Relaxed structures: Fm-3m Al(111) on P21 Te2O5(001)

4 cells of Al(111) on 1 of Te2O5(001), with [1-21] along [010]; the film is strained by −3.9% and −4.5% in the plane and +3.3% along its normal. The learned potential PET-MAD placed the film on the substrate, for up to three pairs of terminations. DFT then relaxed up to 6 Å on each side of the interface, with the rest of the substrate held and the rest of the film rigid, and the same atoms of each slab alone.

The interface (24 Al, 30 O and 12 Te atoms), relaxed in r2SCAN+rVV10:
66
Lattice="4.6808 0 0 0 5.3706 0 0 0 50.4" pbc="T T F"
O 1.762 0.84 6.817
Te 0.272 1.297 7.703
O 0.951 2.681 8.93
O 0.422 5.297 9.085
O 2.999 1.237 9.902
O 3.069 3.908 9.939
Te 1.829 2.623 10.615
Te 4.152 5.284 10.763
O 0.733 3.983 11.434
O 0.676 1.296 11.459
O 2.795 2.541 12.275
O 3.325 5.239 12.456
Te 2.35 1.25 13.636
O 3.993 1.565 14.472
O 1.652 2.97 14.569
Te 0.009 3.286 15.405
O 0.985 4.667 16.585
O 0.438 2.013 16.768
O 3.051 0.617 17.607
O 3.064 3.296 17.569
Te 1.836 4.66 18.238
Te 4.176 1.944 18.43
O 0.71 0.617 19.061
O 0.724 3.308 19.099
O 2.779 4.591 19.9
O 3.325 1.937 20.083
Te 2.35 3.318 21.263
O 3.993 3.634 22.099
O 1.652 5.039 22.196
Te 0.009 5.354 23.032
O 0.966 1.523 24.06
O 0.449 4.255 24.546
O 2.973 2.997 25.014
O 3.198 0.348 25.091
Te 1.901 1.596 25.65
Te 4.04 4.189 26.149
O 0.667 2.723 26.621
O 1.016 0.171 26.724
O 2.802 1.692 27.519
Te 1.294 1.181 28.612
O 2.131 4.974 29.286
O 3.734 2.166 30.701
Al 2.074 4.85 31.08
Al 2.096 2.186 31.525
Al 4.49 3.557 31.6
Al 4.474 0.797 31.659
Al 2.82 0.827 33.881
Al 0.501 2.184 33.929
Al 2.83 3.532 33.877
Al 0.5 4.863 34.002
Al 1.266 0.841 36.305
Al 3.606 2.183 36.305
Al 1.266 3.526 36.305
Al 3.606 4.869 36.305
Al 4.386 0.841 38.677
Al 2.046 2.183 38.677
Al 4.386 3.526 38.677
Al 2.046 4.869 38.677
Al 2.825 0.835 41.046
Al 0.484 2.178 41.046
Al 2.825 3.521 41.046
Al 0.484 4.863 41.046
Al 1.264 0.839 43.415
Al 3.605 2.182 43.415
Al 1.264 3.525 43.415
Al 3.605 4.867 43.415

The slab of P21 Te2O5(001) alone (30 O and 12 Te atoms), relaxed in r2SCAN+rVV10:
42
Lattice="4.6808 0 0 0 5.3706 0 0 0 38.4" pbc="T T F"
O 1.762 0.84 7.669
Te 0.272 1.297 8.554
O 0.951 2.681 9.782
O 0.422 5.297 9.936
O 2.999 1.237 10.754
O 3.069 3.908 10.791
Te 1.829 2.623 11.466
Te 4.152 5.284 11.614
O 0.676 1.296 12.311
O 0.733 3.983 12.286
O 2.795 2.541 13.126
O 3.325 5.239 13.307
Te 2.35 1.25 14.487
O 3.993 1.565 15.323
O 1.652 2.97 15.421
Te 0.009 3.286 16.257
O 0.985 4.667 17.437
O 0.438 2.013 17.619
O 3.064 3.296 18.42
O 3.051 0.617 18.458
Te 1.836 4.66 19.089
Te 4.176 1.944 19.282
O 0.71 0.617 19.913
O 0.724 3.308 19.951
O 2.779 4.591 20.752
O 3.325 1.937 20.934
Te 2.35 3.318 22.114
O 3.993 3.634 22.95
O 1.652 5.039 23.048
Te 0.009 5.354 23.884
O 0.96 1.335 25.107
O 0.419 4.05 25.233
O 3.017 2.643 26.108
O 3.027 5.324 26.084
Te 1.799 1.309 26.78
Te 4.162 3.971 26.898
O 0.675 2.655 27.573
O 0.668 5.329 27.609
O 2.725 1.309 28.457
O 3.265 3.936 28.563
Te 2.674 5.305 29.826
O 4.201 0.404 30.616

The strained slab of Fm-3m Al(111) alone (24 Al atoms), relaxed in r2SCAN+rVV10:
24
Lattice="4.6808 0 0 0 5.3706 0 0 0 25.6" pbc="T T F"
Al 4.222 0.812 6.838
Al 1.882 2.154 6.837
Al 4.222 3.497 6.838
Al 1.882 4.84 6.838
Al 2.644 0.813 9.234
Al 0.304 2.156 9.235
Al 2.644 3.498 9.235
Al 0.304 4.841 9.234
Al 1.071 0.817 11.619
Al 3.411 2.159 11.619
Al 1.071 3.502 11.619
Al 3.411 4.845 11.619
Al 4.191 0.817 13.992
Al 1.851 2.159 13.992
Al 4.191 3.502 13.992
Al 1.851 4.845 13.992
Al 2.63 0.811 16.36
Al 0.289 2.154 16.36
Al 2.63 3.497 16.36
Al 0.289 4.839 16.36
Al 1.069 0.815 18.73
Al 3.41 2.158 18.73
Al 1.069 3.501 18.73
Al 3.41 4.843 18.73
